Relaxed crystal structures

In2O (Pbcm), relaxed in r2SCAN:
{"group": "Pbcm", "cell": {"a": 9.038, "b": 5.43, "c": 5.449}, "sites": [["In", "4d", 0.0794, 0.0795, 0.25], ["In", "4d", 0.3873, 0.0081, 0.25], ["O", "4c", 0.5089, 0.25, 0]]}

In2O (P-3m1), relaxed in r2SCAN:
{"group": "P-3m1", "cell": {"a": 3.194, "c": 6.984}, "sites": [["In", "2d", "1/3", "2/3", 0.224], ["O", "1a", 0, 0, 0]]}

In2O (Pn-3m), relaxed in r2SCAN:
{"group": "Pn-3m", "origin": 2, "cell": {"a": 5.02}, "sites": [["In", "4b", 0, 0, 0], ["O", "2a", 0.25, 0.25, 0.25]]}

In2O (P-3m1), relaxed in r2SCAN:
{"group": "P-3m1", "cell": {"a": 3.297, "c": 12.308}, "sites": [["In", "1a", 0, 0, 0], ["O", "2d", "1/3", "2/3", 0.0886], ["In", "2d", "1/3", "2/3", 0.2692], ["In", "1b", 0, 0, 0.5]]}

In2O (P4/nmm), relaxed in r2SCAN:
{"group": "P4/nmm", "origin": 2, "cell": {"a": 3.919, "c": 107.115}, "sites": [["O", "2a", 0.75, 0.25, 0], ["O", "4f", 0.75, 0.25, 0.0443], ["O", "4f", 0.75, 0.25, 0.0887], ["O", "4f", 0.75, 0.25, 0.133], ["O", "4f", 0.75, 0.25, 0.1774], ["O", "4f", 0.75, 0.25, 0.2217], ["O", "4f", 0.75, 0.25, 0.2661], ["In", "2c", 0.25, 0.25, 0.0092], ["In", "2c", 0.25, 0.25, 0.0351], ["In", "2c", 0.75, 0.75, 0.0536], ["In", "2c", 0.75, 0.75, 0.0795], ["In", "2c", 0.25, 0.25, 0.0979], ["In", "2c", 0.25, 0.25, 0.1238], ["In", "2c", 0.75, 0.75, 0.1423], ["In", "2c", 0.75, 0.75, 0.1681], ["In", "2c", 0.25, 0.25, 0.1866], ["In", "2c", 0.25, 0.25, 0.2125], ["In", "2c", 0.75, 0.75, 0.231], ["In", "2c", 0.75, 0.75, 0.2569], ["In", "2c", 0.25, 0.25, 0.2753], ["In", "2c", 0.25, 0.25, 0.3016], ["In", "2c", 0.75, 0.75, 0.3145], ["In", "2c", 0.25, 0.25, 0.3312], ["In", "2c", 0.75, 0.75, 0.346], ["In", "2c", 0.25, 0.25, 0.3634], ["In", "2c", 0.75, 0.75, 0.38], ["In", "2c", 0.25, 0.25, 0.3962], ["In", "2c", 0.75, 0.75, 0.4119], ["In", "2c", 0.25, 0.25, 0.4275], ["In", "2c", 0.75, 0.75, 0.4438], ["In", "2c", 0.25, 0.25, 0.4597], ["In", "2c", 0.75, 0.75, 0.4761], ["In", "2c", 0.25, 0.25, 0.492]]}

In2O (Cmcm), relaxed in r2SCAN:
{"group": "Cmcm", "cell": {"a": 100.479, "b": 5.525, "c": 5.518}, "sites": [["O", "8e", 0.0237, 0, 0], ["O", "8e", 0.0237, 0.5, 0], ["O", "8e", 0.0711, 0, 0], ["O", "8e", 0.0711, 0.5, 0], ["O", "8e", 0.1183, 0, 0], ["O", "8e", 0.1187, 0.5, 0], ["In", "8g", 0.0138, 0.2501, 0.25], ["In", "8g", 0.0336, 0.7501, 0.25], ["In", "8g", 0.0612, 0.7505, 0.25], ["In", "8g", 0.081, 0.2508, 0.25], ["In", "8g", 0.1086, 0.2515, 0.25], ["In", "8g", 0.1284, 0.7521, 0.25], ["In", "8g", 0.1562, 0.8258, 0.25], ["In", "8g", 0.1703, 0.3192, 0.25], ["In", "8g", 0.1885, 0.8194, 0.25], ["In", "8g", 0.2049, 0.3256, 0.25], ["In", "8g", 0.2236, 0.8302, 0.25], ["In", "8g", 0.2412, 0.3286, 0.25]]}

In2O (Ibam), relaxed in r2SCAN:
{"group": "Ibam", "cell": {"a": 8.821, "b": 4.693, "c": 5.872}, "sites": [["O", "4a", 0, 0, 0.25], ["In", "8j", 0.1308, 0.2552, 0]]}

In2O (Cccm), relaxed in r2SCAN:
{"group": "Cccm", "cell": {"a": 9.469, "b": 4.971, "c": 5.74}, "sites": [["O", "4a", 0, 0, 0.25], ["In", "8l", 0.1004, 0.2779, 0]]}

In2O (I41/acd), relaxed in r2SCAN:
{"group": "I4_1/acd", "origin": 2, "cell": {"a": 10.002, "c": 5.507}, "sites": [["O", "8a", 0, 0.25, 0.375], ["In", "16f", 0.1205, 0.3705, 0.125]]}

In2O (P6222), relaxed in r2SCAN:
{"group": "P6_222", "cell": {"a": 5.211, "c": 8.73}, "sites": [["O", "3b", 0, 0, 0.5], ["In", "6i", 0.1855, 0.371, 0]]}

In2O (P21/m), relaxed in r2SCAN:
{"group": "P2_1/m", "cell": {"a": 5.919, "b": 3.394, "c": 7.14, "beta": 121.16}, "sites": [["O", "2e", 0.2255, 0.25, 0.077], ["In", "2e", 0.0951, 0.75, 0.8467], ["In", "2e", 0.614, 0.25, 0.3888]]}

In2O (Imma), relaxed in r2SCAN:
{"group": "Imma", "cell": {"a": 5.455, "b": 36.235, "c": 5.452}, "sites": [["In", "8h", 0, 0.0382, 0.0026], ["In", "8h", 0, 0.0943, 0.5052], ["In", "8h", 0, 0.1713, 0.5831], ["In", "8h", 0, 0.2106, 0.0835], ["O", "8g", 0.25, 0.0673, 0.25], ["O", "8g", 0.25, 0.5652, 0.25]]}
